Relaxed structures from a DFT study of one CH4 molecule in hydrogenated amorphous silicon, with 10% H (modelled as H12Si108)

They can include metastable forms, forms that only their symmetry keeps from distorting, and reference structures, such as a clean host or a free molecule. Many lattices were held, and may come from another functional. Learned potentials proposed many of the starting structures, and made any amorphous part.

A cell of the film (12 H and 108 Si atoms), relaxed in r2SCAN+rVV10:
120
Lattice="13.2892 -0.4095 0.0703 -0.408 13.0607 -0.1195 0.0644 -0.1199 13.4596" pbc="T T T"
Si 0.936 13.017 -0.078
Si 9.845 10.537 0.336
Si 10.589 8.287 0.409
Si 4.29 8.42 0.369
Si 4.449 11.87 0.422
Si 6.6 12.705 0.462
Si 3.501 0.653 0.796
Si 8.898 6.647 0.775
Si 7.547 10.568 0.771
Si 9.85 2.264 0.937
Si 4.248 6.137 0.977
Si 7.501 1.94 1.172
Si 12.597 4.919 1.286
Si 0.855 3.517 1.399
Si 10.199 4.588 1.439
Si 0.323 1.256 1.73
Si 1.44 9.949 1.895
Si 3.809 10.153 1.927
Si 11.345 0.964 2.247
Si 10.681 11.667 2.214
Si 11.553 8.28 2.513
Si 7.894 7.366 2.821
Si 12.585 10.348 2.847
Si 6.377 3.156 3.045
Si 3.245 6.123 3.05
Si 7.375 9.784 2.966
Si 3.707 0.571 3.142
Si 12.91 6.442 3.057
Si 1.683 7.876 3.078
Si 2.181 4.07 3.165
Si 4.092 2.782 3.716
Si 1.494 0.531 3.755
Si 10.193 4.265 3.794
Si 5.192 10.059 3.828
Si 6.819 5.449 3.875
Si 9.112 11.214 3.937
Si 9.838 7.793 4.048
Si 11.56 2.386 4.151
Si 4.244 12.074 4.6
Si 0.406 3.57 4.749
Si 11.29 6.09 4.681
Si -0.001 11.831 4.678
Si 4.797 6.217 4.837
Si 7.342 2.181 5.026
H 2.953 11.411 5.009
Si 8.824 0.195 5.24
Si 8.347 4.301 5.249
Si 2.165 8.356 5.323
Si 4.639 8.458 5.499
Si 9.861 9.597 5.497
Si 1.408 1.714 5.797
Si 10.872 1.131 5.995
Si 0.819 10.116 5.984
Si 3.613 2.905 6.054
Si 12.764 -0.216 6.546
Si 3.534 5.218 6.598
Si 1.539 6.433 6.58
Si -0.055 4.743 6.686
Si 5.437 -0.194 6.806
Si 5.724 2.083 6.804
Si 7.966 10.04 6.807
Si 11.316 5.664 6.925
Si 11.888 9.376 6.861
Si 7.282 12.299 6.942
Si 9.033 5.226 7.316
Si 6.219 8.572 7.404
Si 1.72 10.951 7.935
Si 10.466 1.788 8.196
Si 11.962 7.47 8.196
Si 11.718 11.27 8.197
H 0.915 12.174 8.245
Si 7.422 6.677 8.39
Si 9.437 10.885 8.437
Si 3.864 11.738 8.374
Si 0.887 7.331 8.62
Si 6.787 2.724 8.846
Si 9.116 -0.001 8.85
Si 8.992 3.477 8.895
Si 3.858 5.369 8.942
H 11.732 1.762 8.994
Si 5.25 9.965 9.046
Si 6.091 4.921 9.331
H 2.966 4.248 9.365
Si 1.572 9.297 9.59
H 0.793 6.269 9.671
H 3.413 2.402 9.777
H 11.175 5.33 10.041
Si 10.945 6.806 10.183
Si 8.72 7.464 10.291
Si 8.895 9.805 10.392
Si 3.689 9.091 10.473
Si 12.273 11.267 10.528
Si 2.899 12.53 10.463
H 0.83 1.526 10.683
Si 6.676 10.452 10.847
Si 3.981 1.642 10.923
Si 6.281 1.647 10.896
Si 3.825 6.834 10.854
Si 9.397 0.046 11.19
Si 1.085 0.132 11.159
Si 9.071 3.735 11.307
Si 0.054 9.783 11.306
Si 5.808 5.748 11.466
Si 6.795 12.698 11.595
H 0.373 5.264 11.714
Si 10.238 11.232 11.659
H 9.692 4.995 11.804
H 11.822 2.037 11.86
Si 3.424 10.829 12.026
Si 10.347 1.952 12.099
Si 12.088 7.559 12.099
Si 7.584 7.016 12.334
Si 7.152 3.041 12.619
Si 0.305 6.304 12.791
Si 6.385 9.038 12.75
Si 2.666 6.805 12.911
Si 3.65 2.558 13.024
Si 1.337 10.563 13.123
Si 5.236 4.29 13.171
H 2.215 3.154 13.399
